Relaxed structures: Cmcm Sr3Sn2O7(100) on F-43m GaAs(110)

2 cells of Sr3Sn2O7(100) on 3 of GaAs(110), with [001] along [001]; the film is strained by +3.5% and −1.0% in the plane and −0.8% along its normal. The learned potential PET-MAD placed the film on the substrate, for up to three pairs of terminations. DFT then relaxed up to 6 Å on each side of the interface, with the rest of the substrate held and the rest of the film rigid, and the same atoms of each slab alone.

The interface (36 As, 36 Ga, 56 O, 16 Sn and 24 Sr atoms), relaxed in r2SCAN+rVV10:
168
Lattice="0 5.6497 0 -11.9848 0 0 0 0 57.6" pbc="T T F"
As -7.998 1.229 7.245
As -4.003 1.229 7.245
As -0.008 1.229 7.245
Ga -9.995 2.421 7.914
Ga -6 2.421 7.914
Ga -2.005 2.421 7.914
Ga -7.991 0.015 9.399
Ga -3.996 0.015 9.399
Ga -0.001 0.015 9.399
As -9.99 4.246 9.499
As -5.995 4.246 9.499
As -2 4.246 9.499
As -7.991 1.387 11.464
As -3.996 1.387 11.464
As -0.001 1.387 11.464
Ga -9.987 2.811 11.496
Ga -5.992 2.811 11.496
Ga -1.998 2.811 11.496
Ga -7.99 0 13.478
Ga -3.995 0 13.478
Ga 0 0 13.478
As -9.987 4.237 13.478
As -5.992 4.237 13.478
As -1.997 4.237 13.478
As -7.99 1.412 15.475
As -3.995 1.412 15.475
As 0 1.412 15.475
Ga -9.987 2.825 15.475
Ga -5.992 2.825 15.475
Ga -1.997 2.825 15.475
Ga -7.99 0 17.473
Ga -3.995 0 17.473
Ga 0 0 17.473
As -9.987 4.237 17.473
As -5.992 4.237 17.473
As -1.997 4.237 17.473
As -7.99 1.412 19.47
As -3.995 1.412 19.47
As 0 1.412 19.47
Ga -9.987 2.825 19.47
Ga -5.992 2.825 19.47
Ga -1.997 2.825 19.47
Ga -7.99 0 21.468
Ga -3.995 0 21.468
Ga 0 0 21.468
As -9.987 4.237 21.468
As -5.992 4.237 21.468
As -1.997 4.237 21.468
As -7.99 1.412 23.465
As -3.995 1.412 23.465
As 0 1.412 23.465
Ga -9.987 2.825 23.465
Ga -5.992 2.825 23.465
Ga -1.997 2.825 23.465
As -5.986 4.236 25.441
Ga -8.009 5.623 25.431
Ga -3.965 5.614 25.414
As -10.023 4.23 25.468
As -1.962 4.217 25.487
Ga -0.004 0.055 25.557
As -3.944 1.438 27.377
As -8.018 1.476 27.382
Ga -5.973 2.804 27.423
Ga -10.074 2.842 27.493
Ga -1.908 2.836 27.531
As 0.001 1.327 27.721
Ga -3.977 5.239 28.873
Ga -7.989 5.289 28.899
As -5.993 4.09 29.509
As -9.919 4.059 29.59
As -2.07 4.021 29.68
Ga -0.031 5.381 29.856
O -0.025 0.089 31.731
O -9.742 2.411 32.214
O -4.074 2.646 32.225
Sr -0.264 2.565 32.22
O -6.356 5.637 32.24
Sr -6.504 2.51 32.296
Sr -3.84 5.313 32.319
Sr -9.481 5.486 32.368
O -2.244 0.991 33.809
O -1.808 3.851 33.766
O -7.861 3.846 33.962
Sn -3.561 2.601 34.131
Sn -0.604 5.461 34.117
O -8.26 1.004 34.194
Sn -9.529 2.619 34.16
O -10.898 4.254 34.213
Sn -6.56 5.452 34.222
O -11.308 1.388 34.386
O -4.872 4.22 34.459
O -5.203 1.351 34.57
O -3.098 2.614 36.133
O -0.987 5.383 36.138
O -9.253 2.721 36.162
Sr -6.615 2.687 36.162
Sr -0.577 2.69 36.158
O -6.995 5.34 36.204
Sr -9.557 5.473 36.161
Sr -3.581 5.516 36.179
O -11.076 1.231 37.859
O -5.083 1.231 37.859
O -11.074 4.057 37.864
O -5.081 4.057 37.864
Sn -9.571 2.644 38.164
Sn -3.578 2.644 38.164
Sn -6.587 5.465 38.164
Sn -0.595 5.465 38.164
O -8.079 1.229 38.413
O -2.087 1.229 38.413
O -8.078 4.054 38.422
O -2.085 4.054 38.422
Sr -6.481 2.638 39.951
Sr -0.488 2.638 39.951
Sr -9.677 5.469 39.951
Sr -3.685 5.469 39.951
O -9.928 2.634 40.173
O -3.936 2.634 40.173
O -6.229 5.475 40.173
O -0.236 5.475 40.173
O -6.935 2.64 42.319
O -0.943 2.64 42.319
O -9.223 5.47 42.319
O -3.231 5.47 42.319
Sr -9.474 2.639 42.541
Sr -3.481 2.639 42.541
Sr -6.684 5.472 42.541
Sr -0.691 5.472 42.541
O -11.072 1.233 44.077
O -5.08 1.233 44.077
O -11.078 4.058 44.071
O -5.086 4.058 44.071
Sn -6.574 2.645 44.328
Sn -0.581 2.645 44.328
Sn -9.585 5.465 44.328
Sn -3.592 5.465 44.328
O -8.076 1.228 44.631
O -2.084 1.228 44.631
O -8.082 4.053 44.631
O -2.089 4.053 44.631
Sr -9.573 2.641 46.318
O -6.143 2.649 46.328
Sr -3.581 2.641 46.318
O -0.15 2.649 46.328
O -10.015 5.457 46.328
Sr -6.584 5.469 46.316
O -4.022 5.457 46.328
Sr -0.591 5.469 46.316
O -8.081 1.23 48.003
O -2.088 1.23 48.003
O -8.078 4.056 48.015
O -2.085 4.056 48.015
Sn -6.567 2.643 48.331
Sn -0.575 2.643 48.331
Sn -9.59 5.464 48.332
Sn -3.598 5.464 48.332
O -11.076 1.228 48.581
O -5.083 1.228 48.581
O -11.073 4.052 48.601
O -5.08 4.052 48.601
Sr -9.418 2.633 50.074
Sr -3.426 2.633 50.074
Sr -6.732 5.477 50.071
Sr -0.74 5.477 50.071
O -6.963 2.623 50.309
O -0.971 2.623 50.309
O -9.192 5.478 50.31
O -3.199 5.478 50.31

The strained slab of Cmcm Sr3Sn2O7(100) alone (56 O, 16 Sn and 24 Sr atoms), relaxed in r2SCAN+rVV10:
96
Lattice="0 5.6497 0 -11.9848 0 0 0 0 32" pbc="T T F"
O -9.927 2.68 6.927
O -3.934 2.678 6.928
O -6.226 5.515 6.928
O -0.23 5.515 6.928
Sr -6.405 2.474 7.132
Sr -0.41 2.473 7.13
Sr -9.74 5.302 7.135
Sr -3.751 5.303 7.132
O -2.32 0.948 8.706
O -8.309 0.953 8.707
O -7.845 3.779 8.694
O -1.848 3.774 8.696
Sn -9.557 2.59 8.916
Sn -3.564 2.589 8.915
Sn -6.594 5.414 8.915
Sn -0.602 5.413 8.915
O -11.278 1.388 9.201
O -5.285 1.388 9.201
O -10.865 4.214 9.197
O -4.874 4.213 9.195
O -9.153 2.58 10.922
O -3.163 2.58 10.922
Sr -6.594 2.671 10.941
Sr -0.602 2.671 10.94
O -6.996 5.387 10.922
O -1.003 5.388 10.923
Sr -9.558 5.495 10.942
Sr -3.567 5.495 10.942
O -11.073 1.211 12.621
O -5.081 1.211 12.621
O -11.071 4.037 12.626
O -5.079 4.037 12.626
Sn -9.568 2.624 12.926
Sn -3.576 2.624 12.926
Sn -6.585 5.445 12.927
Sn -0.592 5.445 12.927
O -8.077 1.209 13.176
O -2.084 1.209 13.176
O -8.075 4.034 13.184
O -2.083 4.034 13.184
Sr -6.478 2.618 14.714
Sr -0.486 2.618 14.714
Sr -9.674 5.449 14.713
Sr -3.682 5.449 14.713
O -9.925 2.614 14.936
O -3.933 2.614 14.936
O -6.226 5.455 14.936
O -0.233 5.455 14.936
O -6.933 2.62 17.081
O -0.94 2.62 17.081
O -9.221 5.45 17.081
O -3.228 5.45 17.081
Sr -9.471 2.619 17.304
Sr -3.478 2.619 17.304
Sr -6.681 5.452 17.303
Sr -0.688 5.452 17.303
O -11.07 1.213 18.84
O -5.077 1.213 18.84
O -11.075 4.038 18.834
O -5.083 4.038 18.834
Sn -6.571 2.625 19.09
Sn -0.578 2.625 19.09
Sn -9.582 5.445 19.09
Sn -3.59 5.445 19.09
O -8.073 1.208 19.394
O -2.081 1.208 19.394
O -8.079 4.033 19.393
O -2.087 4.033 19.393
Sr -9.57 2.621 21.081
O -6.14 2.629 21.091
Sr -3.578 2.621 21.081
O -0.147 2.629 21.091
O -10.012 5.437 21.09
Sr -6.581 5.449 21.079
O -4.02 5.437 21.09
Sr -0.589 5.449 21.079
O -8.078 1.21 22.766
O -2.085 1.21 22.766
O -8.075 4.036 22.778
O -2.082 4.036 22.778
Sn -6.565 2.623 23.094
Sn -0.572 2.623 23.094
Sn -9.588 5.444 23.095
Sn -3.595 5.444 23.095
O -11.073 1.208 23.343
O -5.081 1.208 23.343
O -11.07 4.032 23.364
O -5.078 4.032 23.364
Sr -9.416 2.613 24.836
Sr -3.423 2.613 24.836
Sr -6.73 5.457 24.833
Sr -0.737 5.457 24.833
O -6.96 2.603 25.071
O -0.968 2.603 25.071
O -9.189 5.458 25.073
O -3.197 5.458 25.073
